Relaxed structures from a DFT study of the asymmetric 70.5° tilt grain boundary about [110], (0 0 1)/(-2 2 1) in CsCl-type RuAl

They can include metastable forms and reference structures, such as a clean host or a free molecule. Learned potentials proposed many of the starting structures, and made any amorphous part.

A form of the boundary (96 Al and 96 Ru atoms), relaxed in r2SCAN:
192
Lattice="8.9491 0 -0.0049 0 8.9491 0.0012 -0.588 -2.1874 32.3875" pbc="T T T"
Al 2.952 1.496 0.002
Al 0 4.475 0
Al 2.959 4.476 0.005
Al 5.973 4.477 -0.005
Al 2.969 7.463 0.009
Al 5.979 7.457 -0.002
Al 8.948 7.462 0.003
Ru 1.487 -0.001 1.503
Ru 4.484 0.002 1.482
Ru 7.461 0 1.498
Ru 1.473 2.985 1.482
Ru 4.49 2.969 1.475
Ru 7.459 2.979 1.484
Ru 1.482 5.968 1.507
Ru 4.48 5.974 1.479
Ru 7.457 5.967 1.508
Al 3.014 4.445 2.933
Al 0.006 1.469 2.997
Al 2.945 1.531 2.95
Al 6.007 1.472 2.98
Al -0.023 4.482 2.973
Al 5.94 4.492 2.968
Al -0.021 7.478 2.993
Al 2.982 7.452 2.952
Al 5.993 7.454 2.991
Ru 4.436 0.041 4.403
Ru 1.511 -0.04 4.548
Ru 4.491 2.939 4.474
Ru 1.471 3.029 4.473
Ru 7.44 3.012 4.451
Ru 1.464 5.974 4.46
Ru 4.436 5.989 4.464
Ru 7.519 -0.048 4.579
Ru 7.469 5.96 4.596
Al -0.045 1.59 5.829
Al 5.914 4.438 5.834
Al 2.958 4.507 5.792
Al 5.837 7.578 5.785
Al 2.997 1.508 5.866
Al 6.013 1.469 5.997
Al 3.06 7.429 6.045
Al 0.031 4.42 6.108
Ru 0.267 7.213 6.193
Ru 1.364 0.141 7.338
Ru 4.373 3.118 7.355
Al 7.218 6.265 7.412
Ru 7.544 0.014 7.597
Ru 1.672 2.858 7.592
Ru 4.615 5.878 7.561
Al 8.146 2.416 8.297
Al 2.172 5.359 8.268
Al 5.176 8.306 8.32
Ru 5.702 1.822 8.732
Ru 8.71 4.854 8.662
Ru 2.734 7.803 8.732
Al 3.149 1.416 9.213
Al 6.157 4.393 9.207
Al 0.148 7.365 9.187
Ru 0.689 0.897 9.688
Ru 3.664 3.886 9.718
Ru 6.662 6.845 9.716
Al 1.189 3.384 10.23
Al 7.196 0.345 10.288
Al 4.22 6.322 10.275
Ru 4.649 -0.08 10.692
Ru 7.636 2.879 10.695
Ru 1.706 5.899 10.702
Al 8.154 5.366 11.204
Al 2.175 -0.58 11.254
Al 5.158 2.395 11.256
Ru 2.668 1.903 11.694
Ru 5.664 4.855 11.713
Ru 8.668 7.848 11.711
Al 0.181 1.4 12.232
Al 3.168 4.389 12.243
Al 6.158 7.359 12.207
Ru 6.646 0.89 12.719
Ru 0.685 3.885 12.702
Ru 3.677 6.874 12.721
Al 4.163 0.407 13.197
Al 7.154 3.375 13.202
Al 1.193 6.363 13.209
Ru 1.681 -0.091 13.722
Ru 4.66 2.886 13.722
Ru 7.648 5.867 13.702
Al 8.146 -0.597 14.193
Al 2.176 2.394 14.193
Al 5.164 5.371 14.197
Ru 8.641 1.892 14.712
Ru 2.675 4.878 14.716
Ru 5.658 7.858 14.701
Al 6.159 1.392 15.191
Al 0.192 4.378 15.185
Al 3.177 7.361 15.197
Ru 3.672 0.898 15.698
Ru 6.658 3.879 15.699
Ru 0.69 6.865 15.702
Al 1.189 0.402 16.203
Al 4.172 3.383 16.194
Al 7.155 6.364 16.184
Ru 7.653 -0.099 16.686
Ru 1.685 2.887 16.689
Ru 4.672 5.868 16.69
Al 5.166 -0.595 17.19
Al 8.151 2.388 17.202
Al 2.184 5.374 17.196
Ru 2.685 -1.092 17.686
Ru 5.668 1.888 17.672
Ru -0.298 4.874 17.675
Al 3.18 1.395 18.19
Al 6.168 4.372 18.195
Al 0.197 7.363 18.195
Ru 0.695 0.899 18.686
Ru 3.683 3.88 18.666
Ru 6.663 6.857 18.665
Al 7.15 0.403 19.178
Al 1.189 3.391 19.185
Al 4.181 6.359 19.191
Ru 4.666 -0.108 19.666
Ru 7.658 2.881 19.685
Ru 1.697 5.876 19.669
Al 5.176 2.377 20.144
Al 2.185 -0.593 20.181
Al 8.162 5.366 20.156
Ru -0.325 -1.082 20.677
Ru 2.679 1.911 20.675
Ru 5.676 4.863 20.693
Al 3.185 4.371 21.131
Al 6.168 7.346 21.134
Al 0.19 1.4 21.184
Ru 6.637 0.867 21.685
Ru 0.707 3.887 21.692
Ru 3.694 6.846 21.695
Al 4.123 0.444 22.112
Al 1.147 6.421 22.099
Al 7.155 3.382 22.158
Ru 1.681 -0.079 22.671
Ru 4.679 2.88 22.67
Ru 7.655 5.869 22.699
Al 8.195 -0.599 23.201
Al 2.186 2.373 23.181
Al 5.195 5.35 23.174
Ru 5.609 -1.037 23.655
Ru -0.367 1.912 23.726
Ru 2.641 4.944 23.656
Al 3.167 -1.54 24.067
Al 6.172 1.407 24.119
Al 0.197 4.35 24.091
Ru 3.729 0.888 24.827
Ru 6.671 3.908 24.796
Ru 0.799 6.752 24.79
Al 1.126 0.501 24.975
Ru 3.971 3.648 25.033
Ru 6.979 6.625 25.049
Ru 8.077 -0.447 26.195
Al 5.283 -0.663 26.343
Al 8.313 2.346 26.28
Al 2.33 5.297 26.39
Al 5.346 5.258 26.521
Al 2.506 -0.812 26.603
Al 2.429 2.328 26.553
Al 5.385 2.259 26.596
Al 8.389 5.176 26.558
Ru 0.874 0.806 27.792
Ru 0.824 6.814 27.809
Ru 6.832 6.806 27.839
Ru 3.907 0.777 27.923
Ru 6.879 0.792 27.928
Ru 6.873 3.737 27.915
Ru 0.904 3.754 27.937
Ru 3.853 3.827 27.914
Ru 3.907 6.725 27.984
Al 2.351 -0.688 29.396
Al 5.362 -0.686 29.435
Al 8.365 -0.712 29.395
Al 2.404 2.274 29.42
Al 8.366 2.284 29.414
Al 5.398 5.235 29.437
Al 2.336 5.294 29.407
Al 8.337 5.297 29.39
Al 5.329 2.321 29.454
Ru 0.886 0.799 30.879
Ru 3.863 0.792 30.909
Ru 6.861 0.798 30.881
Ru 0.884 3.787 30.904
Ru 3.853 3.797 30.913
Ru 6.87 3.781 30.905
Ru 0.882 6.766 30.889
Ru 3.86 6.764 30.906
Ru 6.856 6.767 30.885
Al 5.374 -0.697 32.378
Al 8.345 -0.696 32.379

A form of the boundary (95 Al and 95 Ru atoms), relaxed in r2SCAN:
190
Lattice="8.9491 0 -0.0007 0 8.9491 0.0032 1.9073 4.0654 31.9613" pbc="T T T"
Al 4.475 0 0
Al 7.454 0.001 -0.001
Al 1.495 2.991 0.003
Al 4.471 2.994 0.003
Al 7.457 2.989 -0.001
Al 1.492 5.961 0.003
Al 4.478 5.955 -0.001
Al 7.454 5.959 0
Al 1.495 8.948 0.004
Ru 2.984 1.496 1.482
Ru 5.966 1.495 1.491
Ru 8.947 1.497 1.494
Ru 2.983 4.479 1.495
Ru 5.97 4.473 1.501
Ru 8.944 4.472 1.496
Ru 2.991 7.449 1.477
Ru 5.963 7.456 1.498
Ru 8.943 7.456 1.482
Al 1.499 8.94 2.935
Al 1.505 2.982 2.987
Al 4.454 2.984 2.984
Al 7.462 2.975 2.99
Al 1.489 5.978 2.963
Al 4.486 5.955 2.994
Al 7.456 5.986 2.987
Al 7.457 8.938 2.985
Al 4.467 8.952 2.963
Ru 2.948 1.431 4.487
Ru 5.94 1.471 4.461
Ru 8.987 1.454 4.458
Ru 2.953 4.516 4.506
Ru 5.978 4.46 4.536
Ru 8.971 4.501 4.463
Ru 2.984 7.461 4.487
Ru 5.925 7.486 4.511
Ru 9.006 7.493 4.488
Al 7.561 2.88 5.831
Al 4.335 2.975 5.753
Al 7.468 6.1 5.755
Al 1.451 3.026 5.943
Al 4.454 5.984 5.929
Al 7.414 8.991 5.944
Al 1.533 8.907 5.994
Al 1.61 5.978 6.085
Al 4.466 8.827 6.095
Ru 5.781 1.81 7.272
Ru 8.639 4.653 7.274
Ru 9.015 1.425 7.524
Ru 2.979 1.5 7.478
Ru 8.945 7.459 7.473
Al 6.002 4.444 7.584
Ru 3.424 4.184 7.798
Ru 6.254 7.026 7.789
Al 3.863 6.58 8.591
Al 1.145 3.418 8.707
Al 7.019 9.304 8.706
Ru 1.405 6.011 8.934
Ru 4.429 9.039 8.937
Ru 7.44 3.008 9.054
Al 1.889 8.554 9.245
Al 4.911 2.606 9.554
Al 7.84 5.537 9.554
Ru 2.494 1.974 10.044
Ru 5.395 5.052 9.952
Ru 8.471 7.953 10.037
Al 8.9 1.545 10.53
Al 2.955 4.529 10.525
Al 5.917 7.492 10.527
Ru 9.417 4.015 11.03
Ru 3.398 7.047 10.966
Ru 6.429 9.98 11.029
Al 6.905 3.543 11.507
Al 0.973 6.475 11.514
Al 3.972 9.47 11.518
Ru 1.448 8.999 11.914
Ru 4.42 3.025 11.996
Ru 7.42 6.026 11.999
Al 1.936 2.539 12.546
Al 4.918 5.527 12.464
Al 7.909 8.508 12.538
Ru 8.402 2.044 13.005
Ru 2.451 5.028 13.004
Ru 5.421 7.991 13.007
Al 8.906 4.526 13.505
Al 2.929 7.518 13.47
Al 5.918 10.49 13.499
Ru 6.411 4.038 13.985
Ru 9.408 7.011 13.993
Ru 3.435 9.987 13.995
Al 0.958 9.49 14.444
Al 3.935 3.525 14.481
Al 6.924 6.511 14.493
Ru 1.444 3.03 15.012
Ru 4.431 6.018 14.977
Ru 7.417 9.003 14.999
Al 7.902 2.547 15.479
Al 1.944 5.52 15.483
Al 4.93 8.501 15.489
Ru 5.427 2.038 15.98
Ru 8.414 5.011 15.996
Ru 2.442 8.003 15.968
Al 5.926 4.513 16.475
Al 8.913 7.495 16.481
Al 2.954 10.468 16.485
Ru 3.44 4.012 16.964
Ru 6.426 6.997 16.987
Ru 9.412 9.985 16.952
Al 9.899 3.525 17.52
Al 3.933 6.503 17.471
Al 6.922 9.49 17.483
Ru 7.421 3.028 17.968
Ru 1.449 6.003 17.971
Ru 4.446 8.977 17.979
Al 4.938 2.525 18.464
Al 7.928 5.497 18.494
Al 1.95 8.488 18.459
Ru 5.435 5.023 18.957
Ru 8.405 7.987 18.959
Ru 2.455 10.97 18.959
Al 2.948 4.506 19.426
Al 8.92 10.476 19.417
Al 5.938 7.488 19.5
Ru 3.437 6.989 19.965
Ru 6.437 9.989 19.968
Ru 9.409 4.015 20.05
Al 6.884 3.545 20.445
Al 9.883 6.54 20.45
Al 3.952 9.472 20.457
Ru 4.427 3.034 20.935
Ru 1.439 8.999 20.934
Ru 7.459 5.967 20.998
Al 4.94 5.523 21.437
Al 7.902 8.486 21.439
Al 1.956 11.47 21.434
Ru 2.386 5.062 21.927
Ru 8.362 11.041 21.92
Ru 5.461 7.962 22.012
Al 3.017 7.478 22.41
Al 5.945 10.408 22.41
Al 8.967 4.46 22.719
Ru 3.417 10.006 22.909
Ru 6.427 3.975 23.027
Ru 9.451 7.004 23.03
Al 3.838 3.711 23.258
Al 9.711 9.596 23.257
Al 6.993 6.434 23.373
Ru 4.602 5.989 24.175
Ru 7.432 8.83 24.166
Al 4.854 8.571 24.379
Ru 1.841 11.59 24.439
Ru 1.911 5.555 24.491
Ru 7.877 11.515 24.486
Ru 2.218 8.362 24.69
Ru 5.075 11.204 24.692
Al 6.391 4.187 25.868
Al 9.247 7.037 25.878
Al 3.442 4.024 26.02
Al 9.323 4.107 25.969
Al 6.402 7.03 26.034
Al 9.406 9.989 26.021
Al 3.296 10.135 26.133
Al 3.389 6.915 26.209
Al 6.521 10.039 26.211
Ru 4.878 8.555 27.428
Ru 1.851 5.521 27.476
Ru 4.931 5.528 27.453
Ru 7.873 5.553 27.477
Ru 1.885 8.514 27.501
Ru 7.903 8.498 27.458
Ru 4.917 11.544 27.503
Ru 1.87 11.561 27.506
Ru 7.908 11.584 27.477
Al 3.4 4.077 28.979
Al 6.39 4.062 29.001
Al 9.358 4.075 29.029
Al 3.4 7.028 28.977
Al 9.367 7.036 29.001
Al 6.371 7.06 28.969
Al 3.395 10.04 28.974
Al 6.403 10.03 28.98
Al 9.352 10.033 28.977
Ru 1.913 5.558 30.482
Ru 4.893 5.559 30.466
Ru 7.865 5.566 30.487
Ru 1.912 8.543 30.468
Ru 4.887 8.541 30.463
Ru 7.873 8.536 30.469
Ru 1.909 11.518 30.47
Ru 4.891 11.519 30.472
Ru 7.873 11.518 30.482
